Relaxed crystal structures

CuGa3P2S2 (P-4m2), relaxed in r2SCAN:
{"group": "P-4m2", "cell": {"a": 3.805, "c": 10.743}, "sites": [["Cu", "1a", 0, 0, 0], ["Ga", "1d", 0, 0, 0.5], ["Ga", "2f", 0.5, 0.5, 0.2451], ["P", "2g", 0, 0.5, 0.3719], ["S", "2g", 0, 0.5, 0.8801]]}

AgCu2TaSe4 (Pma2), relaxed in r2SCAN:
{"group": "Pma2", "cell": {"a": 8.223, "b": 8.477, "c": 5.71}, "sites": [["Ag", "2a", 0, 0, 0], ["Cu", "2b", 0, 0.5, 0.02], ["Cu", "2c", 0.25, 0.2786, 0.5184], ["Ta", "2c", 0.25, 0.2642, 0.0186], ["Se", "2c", 0.25, 0.0381, 0.2859], ["Se", "2c", 0.25, 0.5045, 0.2572], ["Se", "4d", 0.0092, 0.2706, 0.7651]]}
